Relaxed structures from a DFT study of gaseous SnCl(NMe2)2; name: chlorobis(dimethylamido)tin

They can include metastable forms and fragments. An ion may have rearranged or come apart. Learned potentials proposed many of the starting structures.

The neutral form of SnCl(NMe2)2 (4 C, 1 Cl, 12 H, 2 N and 1 Sn atoms, doublet), relaxed in ωB97X-D3(BJ):
20
pbc="F F F"
Sn 0.17 -1.087 -0.735
Cl -1.048 -2.973 0.003
C 1.325 -1.299 2.087
N 1.177 -0.444 0.922
C 2.322 0.428 0.722
H 1.377 -0.676 3
H 2.245 -1.916 2.054
H 0.461 -1.971 2.185
H 3.279 -0.123 0.634
H 2.199 1.036 -0.19
H 2.42 1.126 1.575
C -2.423 -0.008 -1.875
N -1.362 0.27 -0.924
C -1.046 1.682 -0.809
H -2.612 -1.091 -1.927
H -2.205 0.364 -2.895
H -3.355 0.479 -1.535
H -0.262 1.834 -0.052
H -1.946 2.231 -0.475
H -0.717 2.14 -1.763

The cation of SnCl(NMe2)2 (4 C, 1 Cl, 12 H, 2 N and 1 Sn atoms, charge +1, singlet), relaxed in ωB97X-D3(BJ):
20
pbc="F F F"
Sn -0.894 0.194 -0.009
Cl -3.099 0.64 -0.019
C 1.454 0.492 1.832
N 0.006 0.604 1.64
C -0.738 1.089 2.806
H 1.959 0.181 0.908
H 1.678 -0.247 2.618
H 1.869 1.467 2.134
H -1.814 1.157 2.59
H -0.377 2.09 3.094
H -0.596 0.4 3.654
C 1.162 -1.032 -1.814
N -0.224 -0.6 -1.629
C -1.075 -0.716 -2.817
H 1.674 -0.396 -2.556
H 1.177 -2.074 -2.173
H 1.724 -0.994 -0.871
H -0.672 -0.102 -3.639
H -1.113 -1.768 -3.143
H -2.101 -0.385 -2.605

The anion of SnCl(NMe2)2 (4 C, 1 Cl, 12 H, 2 N and 1 Sn atoms, charge -1, singlet), relaxed in ωB97X-D3(BJ):
20
pbc="F F F"
Sn 1.644 0.226 0.699
Cl 1.349 -1.954 1.945
C -1.21 0.386 2.122
N -0.175 1.047 1.377
C -0.668 2.173 0.633
H -2.057 0.033 1.484
H -1.66 1.061 2.886
H -0.807 -0.496 2.641
H 0.153 2.671 0.085
H -1.134 2.941 1.293
H -1.439 1.901 -0.129
C -0.434 -1.052 -1.206
N 0.875 -0.449 -1.143
C 1.794 -1.079 -2.055
H -0.426 -2.138 -0.958
H -1.11 -0.558 -0.492
H -0.882 -0.953 -2.221
H 1.481 -0.951 -3.117
H 2.801 -0.632 -1.957
H 1.905 -2.176 -1.887
